Relaxed structures from a DFT study of these cases:
- FC6H4NH2 adsorbed on amorphous Al2O3 with 7.2 OH per nm²
- the reaction FC6H4NH2 → C6H5FN* + H* (by N-H scission) on amorphous Al2O3 with 7.2 OH per nm²
- the reaction OH* + FC6H4NH2 → C6H5FN* + H2O on amorphous Al2O3 with 7.2 OH per nm²

They can include metastable forms and reference structures, such as a clean host or a free molecule. Learned potentials proposed many of the starting structures, and made any amorphous part.

A slab (Al36C6FH20NO61), relaxed in r2SCAN+rVV10 with the first 52 atoms held:
125
Lattice="10.3634 0 0 -0.0736 10.699 0 0 0 32.5" pbc="T T F"
H 0.559 4.656 6
H 9.607 0.713 6.198
H 5.632 10.403 6.731
O 0.467 5.129 6.828
O 9.748 10.666 6.761
H 9.216 6.821 7.071
O 5.081 10.394 7.52
H 5.85 3.325 7.611
H 1.074 0.032 7.696
O 8.667 6.339 7.703
O 9.895 2.857 7.856
O 7.309 9.059 7.923
O 7.394 1.112 8.008
O 5.21 2.731 8.013
O 2.407 3.369 8.13
Al 9.449 4.684 8.081
Al 1.776 5.05 8.104
O 2.843 6.349 8.106
Al 8.641 10.293 8.097
O 1.708 0.529 8.281
Al 1.059 2.227 8.485
Al 5.694 1.061 8.626
O 7.882 4.029 8.639
O 9.609 8.793 8.656
Al 8.473 2.212 8.85
Al 5.698 9.097 8.78
Al 8.071 7.672 8.858
O 3.776 9.044 9.201
Al 3.864 3.176 9.336
O 0.419 4.942 9.326
O 9.387 0.712 9.424
Al 3.141 7.388 9.432
O 4.031 1.361 9.509
O 6.329 7.542 9.528
Al 2.936 10.63 9.5
O 5.972 10.427 9.972
Al 6.879 4.149 10.114
O 0.801 2.328 10.245
O 5.134 4.168 10.174
Al 10.305 8.272 10.16
O 1.593 7.613 10.329
O 9.011 7.104 10.36
O 7.605 2.534 10.503
O 2.728 4.054 10.619
Al 0.226 0.58 10.739
O 4.096 6.629 10.674
Al 0.954 4.024 10.782
O 1.936 10.629 10.955
O 7.274 5.504 11.122
Al 5.875 6.843 11.183
O 9.971 9.604 11.252
Al 4.009 4.947 11.604
Al 5.898 10.125 11.645
Al 8.886 5.94 11.721
O 10.042 4.542 11.952
Al 8.035 1.819 12.084
Al 1.993 7.263 12.078
O 9.756 1.323 12.215
O 6.376 8.446 12.197
O 4.395 10.53 12.506
O 6.894 0.57 12.574
O 2.477 5.643 12.566
O 5.233 5.975 12.608
O 0.267 7.418 12.655
Al 2.558 10.392 12.686
O 4.527 3.557 12.756
Al 10.097 9.121 12.897
O 2.749 8.524 13.059
O 7.696 3.125 13.204
O 2.314 1.427 13.335
O 8.594 5.933 13.541
O 0.891 10.216 13.528
Al 0.412 1.197 13.714
Al 3.507 2.59 13.834
Al 6.039 3.328 13.762
Al 9.587 4.349 13.815
Al 7.066 8.476 13.878
Al 5.348 0.227 14.049
O 8.814 8.632 13.963
Al 2.258 5.338 14.303
Al 5.147 6.129 14.304
O 0.271 2.906 14.358
Al 9.958 7.006 14.429
O 5.088 1.909 14.493
O 0.537 5.477 14.523
H 1.199 3.253 14.66
O 2.635 3.731 14.815
O 6.622 9.976 14.779
O 9.432 0.89 14.939
O 6.037 4.699 14.872
O 3.503 6.54 14.876
O 6.469 7.154 14.856
Al 2.864 8.314 14.926
O 3.89 9.976 14.919
O 1.006 8.018 15.147
Al 7.599 5.62 15.341
O 8.652 4.133 15.409
Al 8.053 10.629 15.631
Al 9.173 2.49 15.867
O 8.939 6.805 15.95
H 3.9 10.059 15.888
H 0.836 8.329 16.044
O 7.622 1.532 16.339
H 8.675 7.68 16.312
O 3.044 8.568 16.691
O 8.471 9.415 16.814
H 7.008 1.759 17.042
H 4.376 4.891 16.998
O 10.097 2.487 17.33
N 6.923 5.663 17.329
H 2.929 7.826 17.284
H 0.391 3.174 17.443
H 6.306 6.473 17.364
H 9.042 9.694 17.533
C 4.96 4.221 17.617
H 7.761 5.908 17.848
H 3.348 2.81 17.861
C 6.295 4.501 17.897
C 4.376 3.057 18.094
C 7.05 3.62 18.66
H 8.103 3.807 18.838
C 5.143 2.194 18.859
C 6.47 2.453 19.154
F 4.585 1.063 19.325
H 7.043 1.752 19.747

A slab (Al36C6FH20NO61), relaxed in r2SCAN+rVV10 with the first 52 atoms held:
125
Lattice="10.3634 0 0 -0.0736 10.699 0 0 0 32.5" pbc="T T F"
H 0.559 4.656 6
H 9.607 0.713 6.198
H 5.632 10.403 6.731
O 0.467 5.129 6.828
O 9.748 10.666 6.761
H 9.216 6.821 7.071
O 5.081 10.394 7.52
H 5.85 3.325 7.611
H 1.074 0.032 7.696
O 8.667 6.339 7.703
O 9.895 2.857 7.856
O 7.309 9.059 7.923
O 7.394 1.112 8.008
O 5.21 2.731 8.013
O 2.407 3.369 8.13
Al 9.449 4.684 8.081
Al 1.776 5.05 8.104
O 2.843 6.349 8.106
Al 8.641 10.293 8.097
O 1.708 0.529 8.281
Al 1.059 2.227 8.485
Al 5.694 1.061 8.626
O 7.882 4.029 8.639
O 9.609 8.793 8.656
Al 8.473 2.212 8.85
Al 5.698 9.097 8.78
Al 8.071 7.672 8.858
O 3.776 9.044 9.201
Al 3.864 3.176 9.336
O 0.419 4.942 9.326
O 9.387 0.712 9.424
Al 3.141 7.388 9.432
O 4.031 1.361 9.509
O 6.329 7.542 9.528
Al 2.936 10.63 9.5
O 5.972 10.427 9.972
Al 6.879 4.149 10.114
O 0.801 2.328 10.245
O 5.134 4.168 10.174
Al 10.305 8.272 10.16
O 1.593 7.613 10.329
O 9.011 7.104 10.36
O 7.605 2.534 10.503
O 2.728 4.054 10.619
Al 0.226 0.58 10.739
O 4.096 6.629 10.674
Al 0.954 4.024 10.782
O 1.936 10.629 10.955
O 7.274 5.504 11.122
Al 5.875 6.843 11.183
O 9.971 9.604 11.252
Al 4.009 4.947 11.604
Al 5.897 10.123 11.646
Al 8.886 5.938 11.722
O 10.042 4.538 11.952
Al 8.036 1.815 12.081
Al 1.992 7.261 12.076
O 9.758 1.323 12.213
O 6.376 8.448 12.205
O 4.396 10.537 12.506
O 6.895 0.566 12.576
O 2.476 5.644 12.565
O 5.231 5.978 12.614
O 4.533 3.551 12.74
O 0.267 7.418 12.655
Al 2.559 10.391 12.68
Al 10.094 9.121 12.897
O 2.746 8.53 13.046
O 7.699 3.121 13.196
O 2.315 1.422 13.325
O 8.596 5.926 13.543
O 0.889 10.215 13.532
Al 0.413 1.196 13.709
Al 6.043 3.333 13.743
Al 3.511 2.586 13.813
Al 9.593 4.34 13.815
Al 7.067 8.479 13.89
Al 5.356 0.23 14.05
O 8.815 8.628 13.964
Al 2.26 5.343 14.306
Al 5.15 6.13 14.317
O 0.28 2.896 14.374
Al 9.963 7.001 14.427
O 5.093 1.915 14.488
O 0.537 5.469 14.52
H 1.224 3.251 14.654
O 2.626 3.723 14.782
O 6.633 9.988 14.794
O 9.415 0.897 14.928
O 6.052 4.696 14.857
O 3.504 6.548 14.868
O 6.477 7.152 14.869
Al 2.861 8.315 14.906
O 3.906 9.968 14.913
O 1.013 8.007 15.144
Al 7.604 5.623 15.333
O 8.655 4.117 15.403
Al 8.065 10.628 15.654
Al 9.214 2.489 15.87
O 8.948 6.795 15.949
H 3.926 9.998 15.886
H 0.932 8.15 16.096
H 8.68 7.668 16.308
O 7.648 1.522 16.44
O 3.003 8.548 16.688
O 8.475 9.416 16.84
H 5.69 3.214 16.99
H 3.252 7.754 17.162
H 7.364 1.573 17.355
O 10.078 2.472 17.361
N 7.051 5.477 17.36
C 5.118 3.979 17.5
H 9.158 9.653 17.471
H 3.309 2.806 17.579
H 0.342 3.158 17.587
H 7.675 4.722 17.642
C 3.787 3.748 17.813
C 5.695 5.218 17.768
H 7.402 6.318 17.808
C 3.058 4.767 18.395
C 4.945 6.223 18.364
H 5.392 7.191 18.565
F 1.755 4.552 18.683
C 3.61 5.998 18.691
H 3.008 6.762 19.166

A slab (Al36C6FH20NO61), relaxed in r2SCAN+rVV10 with the first 52 atoms held:
125
Lattice="10.3634 0 0 -0.0736 10.699 0 0 0 32.5" pbc="T T F"
H 0.559 4.656 6
H 9.607 0.713 6.198
H 5.632 10.403 6.731
O 0.467 5.129 6.828
O 9.748 10.666 6.761
H 9.216 6.821 7.071
O 5.081 10.394 7.52
H 5.85 3.325 7.611
H 1.074 0.032 7.696
O 8.667 6.339 7.703
O 9.895 2.857 7.856
O 7.309 9.059 7.923
O 7.394 1.112 8.008
O 5.21 2.731 8.013
O 2.407 3.369 8.13
Al 9.449 4.684 8.081
Al 1.776 5.05 8.104
O 2.843 6.349 8.106
Al 8.641 10.293 8.097
O 1.708 0.529 8.281
Al 1.059 2.227 8.485
Al 5.694 1.061 8.626
O 7.882 4.029 8.639
O 9.609 8.793 8.656
Al 8.473 2.212 8.85
Al 5.698 9.097 8.78
Al 8.071 7.672 8.858
O 3.776 9.044 9.201
Al 3.864 3.176 9.336
O 0.419 4.942 9.326
O 9.387 0.712 9.424
Al 3.141 7.388 9.432
O 4.031 1.361 9.509
O 6.329 7.542 9.528
Al 2.936 10.63 9.5
O 5.972 10.427 9.972
Al 6.879 4.149 10.114
O 0.801 2.328 10.245
O 5.134 4.168 10.174
Al 10.305 8.272 10.16
O 1.593 7.613 10.329
O 9.011 7.104 10.36
O 7.605 2.534 10.503
O 2.728 4.054 10.619
Al 0.226 0.58 10.739
O 4.096 6.629 10.674
Al 0.954 4.024 10.782
O 1.936 10.629 10.955
O 7.274 5.504 11.122
Al 5.875 6.843 11.183
O 9.971 9.604 11.252
Al 4.009 4.947 11.604
Al 5.923 10.13 11.647
Al 8.888 5.936 11.698
O 10.05 4.55 11.955
Al 8.032 1.818 12.081
Al 1.974 7.262 12.08
O 9.76 1.34 12.202
O 6.368 8.433 12.18
O 4.411 10.522 12.489
O 6.976 0.517 12.557
O 2.461 5.644 12.564
O 5.229 5.969 12.622
O 0.25 7.432 12.677
Al 2.566 10.383 12.724
O 4.513 3.571 12.772
Al 10.068 9.137 12.899
O 2.737 8.503 13.065
O 7.637 3.114 13.194
O 2.283 1.447 13.288
O 8.597 5.927 13.513
O 0.876 10.215 13.537
Al 0.402 1.199 13.693
Al 3.466 2.601 13.811
Al 6.007 3.311 13.789
Al 9.654 4.361 13.807
Al 7.027 8.494 13.859
O 8.779 8.641 13.967
Al 5.212 0.202 14.094
O 0.271 2.906 14.34
Al 2.246 5.358 14.303
Al 5.112 6.125 14.326
O 5.031 1.901 14.491
O 0.529 5.514 14.536
Al 9.937 7.04 14.455
H 1.21 3.248 14.664
O 2.592 3.739 14.788
O 6.47 7.133 14.808
O 6.505 9.962 14.774
O 3.579 10.131 14.81
O 9.394 0.885 14.9
O 6.036 4.7 14.921
O 3.474 6.561 14.886
Al 2.811 8.346 14.939
Al 7.627 5.621 15.099
O 0.957 8.045 15.194
O 8.655 4.14 15.364
H 3.178 10.654 15.562
Al 7.975 10.655 15.585
Al 9.152 2.484 15.805
O 8.835 6.749 15.943
H 0.81 8.283 16.117
O 7.562 1.582 16.25
H 8.53 7.596 16.33
O 3.026 8.554 16.705
O 8.386 9.44 16.764
H 6.857 1.797 16.872
N 2.48 0.715 16.966
H 1.609 1.251 16.991
O 10.241 2.348 17.156
H 2.798 3.331 17.244
H 3.051 7.738 17.208
H 2.28 10.458 17.292
C 3.552 1.356 17.613
H 8.847 9.717 17.557
C 3.605 2.752 17.676
H 10.283 3.048 17.808
C 4.614 0.606 18.124
H 4.505 10.223 18.055
C 4.699 3.391 18.239
H 4.757 4.472 18.281
C 5.705 1.242 18.71
C 5.731 2.626 18.752
H 6.527 0.674 19.128
F 6.802 3.246 19.303

A slab (Al36C6FH20NO61), relaxed in r2SCAN+rVV10 with the first 52 atoms held:
125
Lattice="10.3634 0 0 -0.0736 10.699 0 0 0 32.5" pbc="T T F"
H 0.559 4.656 6
H 9.607 0.713 6.198
H 5.632 10.403 6.731
O 0.467 5.129 6.828
O 9.748 10.666 6.761
H 9.216 6.821 7.071
O 5.081 10.394 7.52
H 5.85 3.325 7.611
H 1.074 0.032 7.696
O 8.667 6.339 7.703
O 9.895 2.857 7.856
O 7.309 9.059 7.923
O 7.394 1.112 8.008
O 5.21 2.731 8.013
O 2.407 3.369 8.13
Al 9.449 4.684 8.081
Al 1.776 5.05 8.104
O 2.843 6.349 8.106
Al 8.641 10.293 8.097
O 1.708 0.529 8.281
Al 1.059 2.227 8.485
Al 5.694 1.061 8.626
O 7.882 4.029 8.639
O 9.609 8.793 8.656
Al 8.473 2.212 8.85
Al 5.698 9.097 8.78
Al 8.071 7.672 8.858
O 3.776 9.044 9.201
Al 3.864 3.176 9.336
O 0.419 4.942 9.326
O 9.387 0.712 9.424
Al 3.141 7.388 9.432
O 4.031 1.361 9.509
O 6.329 7.542 9.528
Al 2.936 10.63 9.5
O 5.972 10.427 9.972
Al 6.879 4.149 10.114
O 0.801 2.328 10.245
O 5.134 4.168 10.174
Al 10.305 8.272 10.16
O 1.593 7.613 10.329
O 9.011 7.104 10.36
O 7.605 2.534 10.503
O 2.728 4.054 10.619
Al 0.226 0.58 10.739
O 4.096 6.629 10.674
Al 0.954 4.024 10.782
O 1.936 10.629 10.955
O 7.274 5.504 11.122
Al 5.875 6.843 11.183
O 9.971 9.604 11.252
Al 4.009 4.947 11.604
Al 5.909 10.124 11.642
Al 8.89 5.929 11.704
O 10.067 4.559 11.961
Al 8.011 1.819 12.09
Al 1.98 7.273 12.075
O 9.731 1.32 12.193
O 6.368 8.441 12.184
O 4.398 10.534 12.469
O 6.917 0.537 12.58
O 2.466 5.648 12.563
O 5.231 5.975 12.622
O 0.27 7.446 12.684
Al 2.562 10.393 12.725
O 4.487 3.609 12.811
Al 10.079 9.153 12.903
O 2.753 8.504 13.063
O 7.602 3.117 13.185
O 2.271 1.469 13.259
O 8.617 5.93 13.517
O 0.887 10.235 13.531
Al 0.371 1.223 13.698
Al 3.476 2.566 13.78
Al 6.003 3.328 13.814
Al 9.694 4.353 13.835
Al 7.042 8.506 13.863
O 8.792 8.631 13.958
Al 5.257 0.22 14.053
Al 2.245 5.407 14.293
Al 5.131 6.141 14.324
O 0.198 2.882 14.359
O 5.02 1.909 14.489
Al 9.939 7.056 14.454
O 0.547 5.532 14.559
H 1.587 3.345 14.818
O 2.55 3.722 14.792
O 6.486 7.143 14.807
O 6.51 9.964 14.782
O 3.589 10.156 14.78
O 9.395 0.818 14.908
O 6.03 4.715 14.936
O 3.488 6.553 14.891
Al 2.825 8.372 14.929
Al 7.644 5.627 15.106
O 0.978 8.056 15.196
O 8.653 4.163 15.375
H 3.2 10.679 15.535
Al 7.957 10.675 15.625
Al 9.219 2.491 15.737
O 8.845 6.773 15.946
H 0.848 8.25 16.131
O 7.568 1.633 16.203
H 8.527 7.617 16.329
O 3.069 8.571 16.687
H 6.884 1.887 16.832
O 8.315 9.455 16.817
N 2.477 0.743 16.956
H 1.6 1.27 17.007
O 10.25 2.33 17.144
H 3.117 7.759 17.194
H 2.286 10.476 17.257
H 2.734 3.343 17.426
H 8.887 9.703 17.545
C 3.55 1.367 17.615
C 3.577 2.756 17.771
H 10.143 2.926 17.885
H 4.548 10.231 17.919
C 4.64 0.609 18.054
C 4.674 3.382 18.346
H 4.71 4.457 18.468
C 5.732 1.228 18.652
C 5.736 2.607 18.779
H 6.576 0.65 19.009
F 6.808 3.213 19.341

A slab (Al36C6FH20NO61), relaxed in r2SCAN+rVV10 with the first 52 atoms held:
125
Lattice="10.3634 0 0 -0.0736 10.699 0 0 0 32.5" pbc="T T F"
H 0.559 4.656 6
H 9.607 0.713 6.198
H 5.632 10.403 6.731
O 0.467 5.129 6.828
O 9.748 10.666 6.761
H 9.216 6.821 7.071
O 5.081 10.394 7.52
H 5.85 3.325 7.611
H 1.074 0.032 7.696
O 8.667 6.339 7.703
O 9.895 2.857 7.856
O 7.309 9.059 7.923
O 7.394 1.112 8.008
O 5.21 2.731 8.013
O 2.407 3.369 8.13
Al 9.449 4.684 8.081
Al 1.776 5.05 8.104
O 2.843 6.349 8.106
Al 8.641 10.293 8.097
O 1.708 0.529 8.281
Al 1.059 2.227 8.485
Al 5.694 1.061 8.626
O 7.882 4.029 8.639
O 9.609 8.793 8.656
Al 8.473 2.212 8.85
Al 5.698 9.097 8.78
Al 8.071 7.672 8.858
O 3.776 9.044 9.201
Al 3.864 3.176 9.336
O 0.419 4.942 9.326
O 9.387 0.712 9.424
Al 3.141 7.388 9.432
O 4.031 1.361 9.509
O 6.329 7.542 9.528
Al 2.936 10.63 9.5
O 5.972 10.427 9.972
Al 6.879 4.149 10.114
O 0.801 2.328 10.245
O 5.134 4.168 10.174
Al 10.305 8.272 10.16
O 1.593 7.613 10.329
O 9.011 7.104 10.36
O 7.605 2.534 10.503
O 2.728 4.054 10.619
Al 0.226 0.58 10.739
O 4.096 6.629 10.674
Al 0.954 4.024 10.782
O 1.936 10.629 10.955
O 7.274 5.504 11.122
Al 5.875 6.843 11.183
O 9.971 9.604 11.252
Al 4.009 4.947 11.604
Al 8.887 5.936 11.698
Al 5.927 10.133 11.65
O 10.05 4.551 11.955
Al 8.038 1.816 12.078
Al 1.972 7.263 12.08
O 9.766 1.344 12.201
O 6.364 8.431 12.179
O 7.003 0.504 12.547
O 4.414 10.522 12.498
O 2.459 5.643 12.563
O 5.228 5.968 12.622
O 0.247 7.433 12.678
Al 2.564 10.381 12.724
O 4.514 3.569 12.772
Al 10.064 9.139 12.9
O 2.736 8.502 13.067
O 7.638 3.11 13.194
O 2.283 1.446 13.289
O 8.596 5.927 13.513
O 0.874 10.214 13.536
Al 0.403 1.199 13.693
Al 3.466 2.6 13.811
Al 6.007 3.306 13.79
Al 9.653 4.36 13.806
Al 7.022 8.494 13.857
O 8.774 8.643 13.968
Al 5.191 0.194 14.114
O 0.271 2.905 14.34
Al 2.245 5.357 14.303
Al 5.11 6.122 14.325
O 5.029 1.897 14.493
O 0.527 5.513 14.535
Al 9.935 7.039 14.455
H 1.208 3.247 14.665
O 2.592 3.739 14.787
O 6.468 7.132 14.808
O 6.495 9.961 14.772
O 3.563 10.13 14.819
O 9.391 0.885 14.896
O 6.035 4.697 14.92
O 3.473 6.559 14.885
Al 2.807 8.342 14.942
Al 7.625 5.621 15.099
O 0.955 8.043 15.197
O 8.654 4.14 15.363
H 3.157 10.653 15.573
Al 7.97 10.654 15.577
Al 9.147 2.482 15.804
O 8.833 6.749 15.943
H 0.815 8.259 16.126
O 7.556 1.582 16.243
H 8.527 7.597 16.327
O 3.025 8.544 16.709
O 8.379 9.441 16.759
H 6.854 1.795 16.869
N 2.48 0.703 16.97
H 1.608 1.238 16.994
O 10.235 2.343 17.156
H 2.791 3.321 17.244
H 3.066 7.728 17.209
H 2.28 10.448 17.303
H 8.846 9.718 17.549
C 3.552 1.35 17.613
C 3.601 2.745 17.674
H 10.275 3.041 17.81
C 4.617 0.603 18.123
H 4.511 10.219 18.056
C 4.695 3.388 18.233
H 4.752 4.469 18.274
C 5.708 1.242 18.704
C 5.731 2.627 18.744
H 6.533 0.678 19.121
F 6.802 3.251 19.289

A slab (Al36C6FH20NO61), relaxed in r2SCAN+rVV10 with the first 52 atoms held:
125
Lattice="10.3634 0 0 -0.0736 10.699 0 0 0 32.5" pbc="T T F"
H 0.559 4.656 6
H 9.607 0.713 6.198
H 5.632 10.403 6.731
O 0.467 5.129 6.828
O 9.748 10.666 6.761
H 9.216 6.821 7.071
O 5.081 10.394 7.52
H 5.85 3.325 7.611
H 1.074 0.032 7.696
O 8.667 6.339 7.703
O 9.895 2.857 7.856
O 7.309 9.059 7.923
O 7.394 1.112 8.008
O 5.21 2.731 8.013
O 2.407 3.369 8.13
Al 9.449 4.684 8.081
Al 1.776 5.05 8.104
O 2.843 6.349 8.106
Al 8.641 10.293 8.097
O 1.708 0.529 8.281
Al 1.059 2.227 8.485
Al 5.694 1.061 8.626
O 7.882 4.029 8.639
O 9.609 8.793 8.656
Al 8.473 2.212 8.85
Al 5.698 9.097 8.78
Al 8.071 7.672 8.858
O 3.776 9.044 9.201
Al 3.864 3.176 9.336
O 0.419 4.942 9.326
O 9.387 0.712 9.424
Al 3.141 7.388 9.432
O 4.031 1.361 9.509
O 6.329 7.542 9.528
Al 2.936 10.63 9.5
O 5.972 10.427 9.972
Al 6.879 4.149 10.114
O 0.801 2.328 10.245
O 5.134 4.168 10.174
Al 10.305 8.272 10.16
O 1.593 7.613 10.329
O 9.011 7.104 10.36
O 7.605 2.534 10.503
O 2.728 4.054 10.619
Al 0.226 0.58 10.739
O 4.096 6.629 10.674
Al 0.954 4.024 10.782
O 1.936 10.629 10.955
O 7.274 5.504 11.122
Al 5.875 6.843 11.183
O 9.971 9.604 11.252
Al 4.009 4.947 11.604
Al 5.886 10.12 11.642
Al 8.888 5.931 11.726
O 10.062 4.549 11.963
Al 8.019 1.819 12.09
Al 1.998 7.277 12.074
O 9.737 1.315 12.206
O 6.368 8.447 12.197
O 4.384 10.543 12.501
O 6.872 0.565 12.583
O 2.479 5.65 12.559
O 5.234 5.977 12.612
O 0.286 7.436 12.662
Al 2.549 10.398 12.684
O 4.505 3.59 12.793
Al 10.102 9.141 12.901
O 2.762 8.527 13.063
O 7.651 3.116 13.198
O 2.302 1.445 13.305
O 8.619 5.935 13.543
O 0.898 10.239 13.521
Al 0.379 1.225 13.721
Al 3.517 2.55 13.792
Al 6.034 3.34 13.793
Al 9.645 4.348 13.852
Al 7.073 8.482 13.874
Al 5.362 0.229 14.035
O 8.819 8.628 13.951
Al 2.256 5.387 14.284
Al 5.162 6.138 14.31
O 0.205 2.886 14.4
Al 9.959 7.029 14.423
O 5.067 1.909 14.495
O 0.56 5.507 14.549
H 1.594 3.334 14.792
O 2.569 3.704 14.794
O 6.611 9.967 14.78
O 9.437 0.816 14.945
O 6.025 4.706 14.903
O 3.508 6.531 14.876
O 6.485 7.156 14.852
Al 2.87 8.333 14.928
O 3.882 9.995 14.913
O 1.015 8.045 15.149
Al 7.615 5.633 15.342
O 8.65 4.162 15.412
Al 8.024 10.645 15.649
Al 9.22 2.494 15.786
O 8.956 6.836 15.949
H 3.89 10.1 15.879
H 0.821 8.389 16.028
O 7.59 1.584 16.235
H 8.678 7.705 16.31
O 3.083 8.56 16.688
H 6.93 1.881 16.866
O 8.396 9.434 16.855
H 4.376 5.585 17.279
H 2.834 7.86 17.289
O 9.978 2.434 17.352
N 7.035 5.696 17.353
H 0.423 2.921 17.504
H 6.61 6.613 17.477
H 8.993 9.712 17.553
C 4.831 4.727 17.763
H 7.943 5.722 17.808
C 6.213 4.658 17.903
H 2.958 3.71 18.1
C 4.034 3.686 18.213
C 6.806 3.553 18.5
H 7.888 3.481 18.573
C 4.64 2.591 18.805
C 6.012 2.506 18.96
F 3.87 1.579 19.242
H 6.45 1.636 19.434

A slab (Al36C6FH18NO60), relaxed in r2SCAN+rVV10 with the first 52 atoms held:
122
Lattice="10.3634 0 0 -0.0736 10.699 0 0 0 32.5" pbc="T T F"
H 0.559 4.656 6
H 9.607 0.713 6.198
H 5.632 10.403 6.731
O 0.467 5.129 6.828
O 9.748 10.666 6.761
H 9.216 6.821 7.071
O 5.081 10.394 7.52
H 5.85 3.325 7.611
H 1.074 0.032 7.696
O 8.667 6.339 7.703
O 9.895 2.857 7.856
O 7.309 9.059 7.923
O 7.394 1.112 8.008
O 5.21 2.731 8.013
O 2.407 3.369 8.13
Al 9.449 4.684 8.081
Al 1.776 5.05 8.104
O 2.843 6.349 8.106
Al 8.641 10.293 8.097
O 1.708 0.529 8.281
Al 1.059 2.227 8.485
Al 5.694 1.061 8.626
O 7.882 4.029 8.639
O 9.609 8.793 8.656
Al 8.473 2.212 8.85
Al 5.698 9.097 8.78
Al 8.071 7.672 8.858
O 3.776 9.044 9.201
Al 3.864 3.176 9.336
O 0.419 4.942 9.326
O 9.387 0.712 9.424
Al 3.141 7.388 9.432
O 4.031 1.361 9.509
O 6.329 7.542 9.528
Al 2.936 10.63 9.5
O 5.972 10.427 9.972
Al 6.879 4.149 10.114
O 0.801 2.328 10.245
O 5.134 4.168 10.174
Al 10.305 8.272 10.16
O 1.593 7.613 10.329
O 9.011 7.104 10.36
O 7.605 2.534 10.503
O 2.728 4.054 10.619
Al 0.226 0.58 10.739
O 4.096 6.629 10.674
Al 0.954 4.024 10.782
O 1.936 10.629 10.955
O 7.274 5.504 11.122
Al 5.875 6.843 11.183
O 9.971 9.604 11.252
Al 4.009 4.947 11.604
Al 5.894 10.12 11.64
Al 8.893 5.932 11.706
O 10.055 4.54 11.961
Al 8.017 1.82 12.09
Al 1.975 7.273 12.08
O 9.746 1.336 12.205
O 6.372 8.445 12.192
O 4.386 10.524 12.483
O 6.891 0.555 12.574
O 2.468 5.658 12.554
O 5.229 5.974 12.626
O 0.248 7.42 12.662
Al 2.547 10.39 12.698
O 4.527 3.564 12.75
Al 10.079 9.126 12.901
O 2.723 8.526 13.07
O 7.642 3.127 13.187
O 2.292 1.428 13.291
O 8.601 5.915 13.519
O 0.868 10.222 13.542
Al 0.387 1.205 13.71
Al 3.489 2.576 13.787
Al 6.012 3.333 13.776
Al 9.663 4.344 13.821
Al 7.045 8.498 13.877
Al 5.313 0.234 14.031
O 8.797 8.623 13.972
Al 2.251 5.364 14.291
Al 5.116 6.137 14.331
O 0.29 2.898 14.398
O 5.063 1.912 14.483
O 0.536 5.51 14.533
Al 9.941 7.031 14.461
H 1.282 3.254 14.652
O 2.586 3.73 14.704
O 6.477 7.139 14.816
O 6.569 9.983 14.781
O 9.357 0.903 14.882
O 6.036 4.708 14.918
O 3.474 6.565 14.883
Al 2.824 8.343 14.944
O 3.786 10.049 14.865
Al 7.632 5.616 15.106
O 0.957 8.042 15.185
O 8.653 4.127 15.37
Al 8.005 10.654 15.63
H 3.693 10.275 15.805
Al 9.173 2.494 15.859
O 8.842 6.733 15.945
H 0.741 8.463 16.026
H 8.558 7.586 16.334
O 7.61 1.546 16.388
O 3.023 8.643 16.687
O 8.529 9.422 16.751
H 6.84 1.854 16.879
H 2.872 7.926 17.303
N 10.171 2.268 17.384
C 1.195 2.359 17.516
H 1.222 4.503 17.534
H 1.547 0.227 17.56
C 2.005 1.211 17.598
C 1.833 3.607 17.58
C 3.388 1.3 17.72
C 3.966 2.554 17.744
C 3.215 3.709 17.686
H 3.709 4.673 17.713
H 8.397 9.542 17.692
H 3.993 0.405 17.817
H 9.864 1.396 17.805
F 5.331 2.653 17.843
